Relaxed structures from a DFT study of SiF adsorbed on Si-terminated IrSi(011) (axes b < a < c)

They can include metastable forms and reference structures, such as a clean host or a free molecule. Learned potentials proposed many of the starting structures, and made any amorphous part.

A slab (FIr48Si49), relaxed in rev-vdW-DF2 with the first 48 atoms held:
98
Lattice="13.176 0 0 -5.5698 11.9409 0 0 0 22.5" pbc="T T F"
Si 6.923 2.416 6
Si -0.296 2.818 6
Si 2.237 5.401 6
Si 8.194 5.803 6
Si -2.449 8.386 6
Si 3.507 8.788 6
Si 6.04 11.371 6
Si -1.179 11.774 6
Ir 0.398 0.6 6.788
Ir 4.62 2.107 6.788
Ir 8.888 3.585 6.788
Ir -0.066 5.092 6.788
Ir 4.201 6.571 6.788
Ir 8.423 8.078 6.788
Ir -0.485 9.556 6.788
Ir 3.737 11.063 6.788
Ir 6.696 0.194 7.05
Ir 10.963 1.672 7.05
Ir 2.009 3.179 7.05
Ir 6.277 4.657 7.05
Ir -2.677 6.164 7.05
Ir 1.59 7.643 7.05
Ir 5.812 9.15 7.05
Ir -3.096 10.628 7.05
Si 2.703 0.961 7.837
Si 8.66 1.364 7.837
Si 11.193 3.947 7.837
Si 3.973 4.349 7.837
Si 6.506 6.932 7.837
Si -0.713 7.334 7.837
Si 1.82 9.917 7.837
Si 7.777 10.319 7.837
Si 12.434 0.724 8.916
Si 5.215 1.126 8.916
Si 7.747 3.709 8.916
Si 0.528 4.111 8.916
Si 3.061 6.694 8.916
Si 9.018 7.096 8.916
Si -1.625 9.68 8.916
Si 4.331 10.082 8.916
Ir 10.131 0.415 9.704
Ir 1.222 1.894 9.704
Ir 5.444 3.401 9.704
Ir 9.712 4.879 9.704
Ir 0.758 6.386 9.704
Ir 5.025 7.864 9.704
Ir -3.929 9.371 9.704
Ir 0.339 10.849 9.704
Ir -1.377 2.978 9.921
Ir 2.855 4.498 9.926
Ir 7.115 5.971 9.947
Ir -1.844 7.481 9.919
Ir 2.428 8.953 9.915
Ir 6.647 10.467 9.921
Ir 3.327 0.031 9.95
Ir 7.537 1.493 9.952
Si -1.168 5.262 10.746
Si 0.138 8.633 10.749
Si 2.653 11.214 10.745
Si 3.516 2.288 10.792
Si 9.502 2.659 10.783
Si 4.831 5.651 10.777
Si 7.313 8.259 10.761
Si -4.541 11.614 10.761
Si 6.198 2.561 11.738
Si 0.132 2.168 11.884
Si 8.605 5.13 11.92
Si 1.48 5.504 11.886
Si 3.947 8.163 11.882
Si -3.214 8.512 11.882
Si -0.723 11.148 11.893
Si 5.292 11.493 11.872
Ir 10.976 1.921 12.602
Ir 2.203 3.283 12.62
Ir -2.515 6.274 12.589
Ir 1.636 7.852 12.597
Ir 5.986 9.294 12.629
Ir -3.032 10.867 12.627
Ir 6.324 4.845 12.698
Ir 6.829 0.325 12.79
Ir -0.466 4.355 12.808
Ir 3.712 5.925 12.83
Ir 8.027 7.359 12.815
Ir -0.982 8.876 12.81
Ir 3.323 10.349 12.834
Ir 7.516 11.877 12.825
Ir 4.302 1.417 12.972
Ir 8.35 2.87 13.045
Si -0.252 6.641 13.401
Si 5.694 7.083 13.438
Si 8.252 9.64 13.423
Si 9.201 0.645 13.454
Si 1.896 1.091 13.453
Si 4.393 3.737 13.485
Si 10.373 4.09 13.473
Si 0.995 10.009 13.466
Si 6.351 2.139 14.274
F 6.279 2.099 15.881

A slab (FIr48Si49), relaxed in rev-vdW-DF2 with the first 48 atoms held:
98
Lattice="13.176 0 0 -5.5698 11.9409 0 0 0 22.5" pbc="T T F"
Si 6.923 2.416 6
Si -0.296 2.818 6
Si 2.237 5.401 6
Si 8.194 5.803 6
Si -2.449 8.386 6
Si 3.507 8.788 6
Si 6.04 11.371 6
Si -1.179 11.774 6
Ir 0.398 0.6 6.788
Ir 4.62 2.107 6.788
Ir 8.888 3.585 6.788
Ir -0.066 5.092 6.788
Ir 4.201 6.571 6.788
Ir 8.423 8.078 6.788
Ir -0.485 9.556 6.788
Ir 3.737 11.063 6.788
Ir 6.696 0.194 7.05
Ir 10.963 1.672 7.05
Ir 2.009 3.179 7.05
Ir 6.277 4.657 7.05
Ir -2.677 6.164 7.05
Ir 1.59 7.643 7.05
Ir 5.812 9.15 7.05
Ir -3.096 10.628 7.05
Si 2.703 0.961 7.837
Si 8.66 1.364 7.837
Si 11.193 3.947 7.837
Si 3.973 4.349 7.837
Si 6.506 6.932 7.837
Si -0.713 7.334 7.837
Si 1.82 9.917 7.837
Si 7.777 10.319 7.837
Si 12.434 0.724 8.916
Si 5.215 1.126 8.916
Si 7.747 3.709 8.916
Si 0.528 4.111 8.916
Si 3.061 6.694 8.916
Si 9.018 7.096 8.916
Si -1.625 9.68 8.916
Si 4.331 10.082 8.916
Ir 10.131 0.415 9.704
Ir 1.222 1.894 9.704
Ir 5.444 3.401 9.704
Ir 9.712 4.879 9.704
Ir 0.758 6.386 9.704
Ir 5.025 7.864 9.704
Ir -3.929 9.371 9.704
Ir 0.339 10.849 9.704
Ir 7.536 1.511 9.929
Ir -1.376 2.98 9.917
Ir 2.831 4.482 9.911
Ir 7.115 5.965 9.895
Ir -1.848 7.475 9.918
Ir 2.433 8.959 9.918
Ir 6.64 10.462 9.918
Ir -2.255 11.939 9.917
Si 4.801 5.649 10.715
Si 7.312 8.246 10.74
Si 0.139 8.625 10.74
Si -4.55 11.614 10.745
Si 3.497 2.286 10.759
Si 9.491 2.667 10.768
Si -1.171 5.258 10.755
Si 2.621 11.233 10.766
Si 6.129 2.486 11.842
Si 0.12 2.164 11.892
Si 8.648 5.118 11.866
Si 1.478 5.469 11.897
Si 3.929 8.09 11.891
Si -3.221 8.484 11.885
Si -0.756 11.099 11.879
Si 5.253 11.463 11.885
Ir 6.374 4.837 12.513
Ir 6.855 0.289 12.626
Ir 10.941 1.89 12.568
Ir 2.179 3.265 12.64
Ir -2.517 6.264 12.611
Ir 1.631 7.816 12.574
Ir 5.964 9.241 12.603
Ir -3.075 10.822 12.595
Ir 4.214 1.341 12.771
Ir -0.487 4.341 12.821
Ir 3.731 5.805 12.804
Ir 8.017 7.323 12.788
Ir -0.984 8.852 12.801
Ir 3.327 10.3 12.825
Ir 7.482 11.854 12.794
Ir 8.347 2.879 13.084
Si 1.867 1.062 13.428
Si -0.25 6.622 13.417
Si 5.679 7.008 13.405
Si 8.221 9.606 13.399
Si 0.99 10.007 13.426
Si 9.107 0.633 13.456
Si 10.368 4.066 13.477
Si 4.441 3.588 13.656
Si 6.647 3.648 14.589
F 7.021 4.428 15.956

A slab (FIr48Si49), relaxed in rev-vdW-DF2 with the first 48 atoms held:
98
Lattice="13.176 0 0 -5.5698 11.9409 0 0 0 22.5" pbc="T T F"
Si 6.923 2.416 6
Si -0.296 2.818 6
Si 2.237 5.401 6
Si 8.194 5.803 6
Si -2.449 8.386 6
Si 3.507 8.788 6
Si 6.04 11.371 6
Si -1.179 11.774 6
Ir 0.398 0.6 6.788
Ir 4.62 2.107 6.788
Ir 8.888 3.585 6.788
Ir -0.066 5.092 6.788
Ir 4.201 6.571 6.788
Ir 8.423 8.078 6.788
Ir -0.485 9.556 6.788
Ir 3.737 11.063 6.788
Ir 6.696 0.194 7.05
Ir 10.963 1.672 7.05
Ir 2.009 3.179 7.05
Ir 6.277 4.657 7.05
Ir -2.677 6.164 7.05
Ir 1.59 7.643 7.05
Ir 5.812 9.15 7.05
Ir -3.096 10.628 7.05
Si 2.703 0.961 7.837
Si 8.66 1.364 7.837
Si 11.193 3.947 7.837
Si 3.973 4.349 7.837
Si 6.506 6.932 7.837
Si -0.713 7.334 7.837
Si 1.82 9.917 7.837
Si 7.777 10.319 7.837
Si 12.434 0.724 8.916
Si 5.215 1.126 8.916
Si 7.747 3.709 8.916
Si 0.528 4.111 8.916
Si 3.061 6.694 8.916
Si 9.018 7.096 8.916
Si -1.625 9.68 8.916
Si 4.331 10.082 8.916
Ir 10.131 0.415 9.704
Ir 1.222 1.894 9.704
Ir 5.444 3.401 9.704
Ir 9.712 4.879 9.704
Ir 0.758 6.386 9.704
Ir 5.025 7.864 9.704
Ir -3.929 9.371 9.704
Ir 0.339 10.849 9.704
Ir -1.376 2.996 9.926
Ir 2.842 4.492 9.915
Ir -1.841 7.479 9.948
Ir 2.431 8.957 9.922
Ir 6.642 10.459 9.921
Ir -2.256 11.94 9.919
Ir 7.553 1.536 9.95
Ir 7.098 5.969 9.952
Si 3.52 2.282 10.749
Si 4.796 5.651 10.745
Si -4.552 11.614 10.746
Si 9.518 2.661 10.793
Si -1.166 5.274 10.777
Si 7.324 8.243 10.783
Si 0.149 8.626 10.761
Si 2.63 11.242 10.761
Si 8.632 5.207 11.737
Si 0.117 2.176 11.887
Si 6.164 2.564 11.893
Si 1.484 5.535 11.882
Si 3.933 8.161 11.872
Si -3.233 8.474 11.92
Si -0.742 11.134 11.882
Si 5.27 11.485 11.884
Ir 6.885 0.354 12.627
Ir 10.975 1.891 12.621
Ir 2.18 3.31 12.598
Ir 1.648 7.861 12.63
Ir 6.032 9.267 12.602
Ir -3.065 10.821 12.589
Ir -2.527 6.286 12.699
Ir 4.214 1.37 12.809
Ir -0.445 4.376 12.831
Ir 6.339 4.834 12.791
Ir 3.729 5.894 12.834
Ir -0.969 8.892 12.815
Ir 3.342 10.339 12.825
Ir 7.505 11.867 12.808
Ir 8.397 3.005 12.973
Ir 8.003 7.288 13.043
Si 1.881 1.086 13.401
Si -0.233 6.661 13.438
Si 1.003 10.061 13.423
Si 9.118 0.686 13.454
Si 4.405 3.639 13.466
Si 10.46 4.068 13.485
Si 5.627 7.118 13.454
Si 8.253 9.637 13.473
Si 8.187 5.169 14.274
F 8.178 5.089 15.881

A slab (FIr48Si49), relaxed in rev-vdW-DF2 with the first 48 atoms held:
98
Lattice="13.176 0 0 -5.5698 11.9409 0 0 0 22.5" pbc="T T F"
Si 6.923 2.416 6
Si -0.296 2.818 6
Si 2.237 5.401 6
Si 8.194 5.803 6
Si -2.449 8.386 6
Si 3.507 8.788 6
Si 6.04 11.371 6
Si -1.179 11.774 6
Ir 0.398 0.6 6.788
Ir 4.62 2.107 6.788
Ir 8.888 3.585 6.788
Ir -0.066 5.092 6.788
Ir 4.201 6.571 6.788
Ir 8.423 8.078 6.788
Ir -0.485 9.556 6.788
Ir 3.737 11.063 6.788
Ir 6.696 0.194 7.05
Ir 10.963 1.672 7.05
Ir 2.009 3.179 7.05
Ir 6.277 4.657 7.05
Ir -2.677 6.164 7.05
Ir 1.59 7.643 7.05
Ir 5.812 9.15 7.05
Ir -3.096 10.628 7.05
Si 2.703 0.961 7.837
Si 8.66 1.364 7.837
Si 11.193 3.947 7.837
Si 3.973 4.349 7.837
Si 6.506 6.932 7.837
Si -0.713 7.334 7.837
Si 1.82 9.917 7.837
Si 7.777 10.319 7.837
Si 12.434 0.724 8.916
Si 5.215 1.126 8.916
Si 7.747 3.709 8.916
Si 0.528 4.111 8.916
Si 3.061 6.694 8.916
Si 9.018 7.096 8.916
Si -1.625 9.68 8.916
Si 4.331 10.082 8.916
Ir 10.131 0.415 9.704
Ir 1.222 1.894 9.704
Ir 5.444 3.401 9.704
Ir 9.712 4.879 9.704
Ir 0.758 6.386 9.704
Ir 5.025 7.864 9.704
Ir -3.929 9.371 9.704
Ir 0.339 10.849 9.704
Ir 7.536 1.515 9.928
Ir -1.379 2.977 9.91
Ir 2.835 4.484 9.905
Ir -1.844 7.477 9.913
Ir 2.432 8.957 9.92
Ir 6.637 10.458 9.915
Ir -2.256 11.934 9.915
Ir 7.1 5.956 9.971
Si 3.52 2.276 10.732
Si -1.161 5.255 10.745
Si 4.8 5.646 10.725
Si 0.141 8.623 10.746
Si -4.551 11.608 10.742
Si 9.504 2.661 10.771
Si 7.312 8.258 10.754
Si 2.626 11.236 10.759
Si 0.107 2.15 11.878
Si 6.185 2.546 11.869
Si 8.609 5.134 11.877
Si 1.491 5.508 11.88
Si 3.947 8.137 11.88
Si -3.219 8.481 11.881
Si -0.74 11.108 11.879
Si 5.262 11.472 11.879
Ir 6.862 0.316 12.612
Ir 10.975 1.872 12.598
Ir 2.165 3.281 12.579
Ir -2.505 6.263 12.582
Ir 1.645 7.834 12.599
Ir 5.983 9.278 12.627
Ir -3.056 10.823 12.587
Ir 4.215 1.361 12.788
Ir -0.456 4.347 12.812
Ir 3.748 5.878 12.817
Ir 8.017 7.336 12.8
Ir -0.976 8.863 12.809
Ir 3.323 10.315 12.824
Ir 7.503 11.85 12.803
Ir 6.364 4.831 12.893
Ir 8.41 2.887 13.061
Si 1.875 1.068 13.406
Si 4.374 3.621 13.411
Si 10.431 4.07 13.433
Si -0.244 6.633 13.408
Si 8.247 9.615 13.418
Si 0.995 10.03 13.431
Si 9.131 0.626 13.464
Si 5.675 7.099 13.457
Si 7.344 3.967 14.791
F 7.863 4.836 16.047
